Relaxed point defects in Gd2MoO6 (C2/c)

Each is one defect in a periodic cell, named by the atoms that it adds and removes. Nearby atoms may have rearranged, and its site needn't be the most stable one. Unless it was free, the lattice is the bulk crystal's, which may come from another functional.

One interstitial Cu atom (CuGd16Mo8O48, net moment 1 μB), relaxed in r2SCAN with the lattice free:
73
Lattice="6.5887 -5.5767 5.1271 6.5873 5.6118 5.1668 9.7179 0.0719 20.6483" pbc="T T T"
Gd 2.102 -1.305 1.959
O 3.253 0.613 3.193
O 5.041 2.38 4.345
O 5.521 -2.953 4.686
O 5.191 -0.341 5.177
Mo 3.889 -1.532 5.439
Gd 6.126 1.526 6.464
Mo 8.28 -1.631 7.419
O 6.986 -0.329 7.643
O 4.305 0.421 7.799
O 6.724 -2.916 8.124
O 7.219 2.552 8.468
O 8.938 -2.138 9.121
O 9.799 3.373 9.078
O 8.966 0.701 9.623
Gd 7.864 -4.225 9.673
O 11.693 -0.291 9.854
Mo 7.513 1.657 10.013
O 6.212 0.454 10.251
O 9.036 5.085 10.989
Gd 9.988 -1.186 11.098
O 8.222 2.356 11.543
Gd 12.723 1.252 11.577
O 8.867 -3.237 11.716
O 10.759 3.212 12.156
O 8.06 -0.474 12.25
O 11.213 -2.574 12.432
O 10.891 0.309 12.496
Mo 9.611 -3.949 13.212
O 13.678 -0.128 13.273
Gd 9.268 1.414 13.541
Gd 11.87 -1.149 14.184
Gd 11.876 4.199 14.175
O 9.921 -3.052 14.745
O 10.372 2.737 15.03
O 10.043 -0.113 15.063
O 12.502 -2.546 15.917
O 12.833 0.294 15.861
O 12.951 3.248 16.191
Gd 11.004 1.31 16.749
Gd 11.02 -4.003 16.753
Gd 13.622 -1.207 17.404
O 9.226 0.284 17.678
Mo 13.209 4.097 17.764
O 12.011 -0.112 18.439
O 11.645 2.737 18.483
O 12.085 -3.04 18.802
O 14.764 0.667 18.777
Gd 10.267 -1.163 19.324
O 13.943 3.399 19.272
O 14.652 -2.166 19.394
O 13.834 -4.899 19.943
Gd 12.718 1.385 20.003
O 16.656 -0.269 20.689
Mo 15.367 -1.485 20.925
O 11.082 0.264 21.022
Gd 15.015 4.373 21.242
O 13.896 -0.553 21.354
O 13.93 2.21 21.822
O 13.045 -3.251 21.876
O 15.642 -2.4 22.463
O 16.146 3.044 22.755
O 18.523 -0.263 23.153
O 15.85 0.404 23.25
Mo 14.479 1.544 23.416
Gd 16.733 -1.437 24.508
Mo 18.954 1.66 25.509
O 17.676 0.442 25.747
O 17.332 3.03 26.255
O 17.876 -2.393 26.464
O 19.693 -0.591 27.775
Gd 20.732 1.423 28.942
Cu 20.667 -1.562 29.179
